Relaxed structures: Cmce Ga(001) on P63/mmc BN(0001)

1 cell of Ga(001) on 3 of BN(0001), with [1-10] along [1-100]; the film is strained by −0.8% and −2.9% in the plane and +2.4% along its normal. The learned potential PET-MAD placed the film on the substrate, for up to three pairs of terminations. DFT then relaxed up to 6 Å on each side of the interface, with the rest of the substrate held and the rest of the film rigid, and the same atoms of each slab alone.

The interface (B18Ga12N18), relaxed in r2SCAN+rVV10:
48
Lattice="0 4.3341 0 -3.7534 -2.1671 0 0 0 44.8" pbc="T T F"
B -3.737 -0.722 6.615
N -3.737 0.723 6.615
N -1.235 0.723 6.615
B -2.486 1.445 6.615
N -2.486 2.89 6.615
B -1.234 3.612 6.615
B -1.261 0.713 9.938
N -2.512 1.436 9.938
N -0.01 1.436 9.938
B -2.512 2.88 9.938
B -0.01 2.88 9.938
N -1.261 3.603 9.938
N -2.502 -1.445 13.307
B -1.251 -0.722 13.307
N -1.251 0.722 13.307
B -2.502 1.445 13.307
B 0 1.445 13.307
N 0 2.889 13.307
B -2.502 -1.445 16.543
N -1.251 -0.722 16.543
B -1.251 0.722 16.543
N -2.502 1.445 16.543
N 0 1.445 16.543
B 0 2.889 16.543
N -1.277 0.704 19.877
B -2.528 1.426 19.877
B -0.026 1.426 19.877
N -2.528 2.871 19.877
N -0.026 2.871 19.877
B -1.277 3.593 19.877
B -1.323 0.668 23.198
N -2.576 1.39 23.202
N -0.073 1.391 23.2
B -2.576 2.836 23.199
B -0.074 2.834 23.2
N -1.325 3.558 23.187
Ga -2.538 1.313 26.553
Ga -1.254 3.518 26.655
Ga -2.862 -1.316 28.674
Ga -0.274 2.907 29.24
Ga -2.066 1.689 30.879
Ga -0.898 -0.32 31.657
Ga -2.773 -1.404 33.201
Ga -0.202 2.785 33.922
Ga -2.174 1.804 35.602
Ga -0.986 -0.267 36.155
Ga -3.362 0.785 38.198
Ga -2.194 2.934 38.19

The strained slab of Cmce Ga(001) alone (Ga12), relaxed in r2SCAN+rVV10:
12
Lattice="0 4.3341 0 -3.7534 -2.1671 0 0 0 25.6" pbc="T T F"
Ga -2.562 1.294 6.948
Ga -1.279 3.499 7.035
Ga -2.887 -1.335 9.05
Ga -0.3 2.884 9.621
Ga -2.1 1.671 11.257
Ga -0.935 -0.34 12.034
Ga -2.811 -1.424 13.577
Ga -0.239 2.765 14.298
Ga -2.211 1.784 15.978
Ga -1.024 -0.287 16.531
Ga -3.4 0.765 18.575
Ga -2.232 2.914 18.566
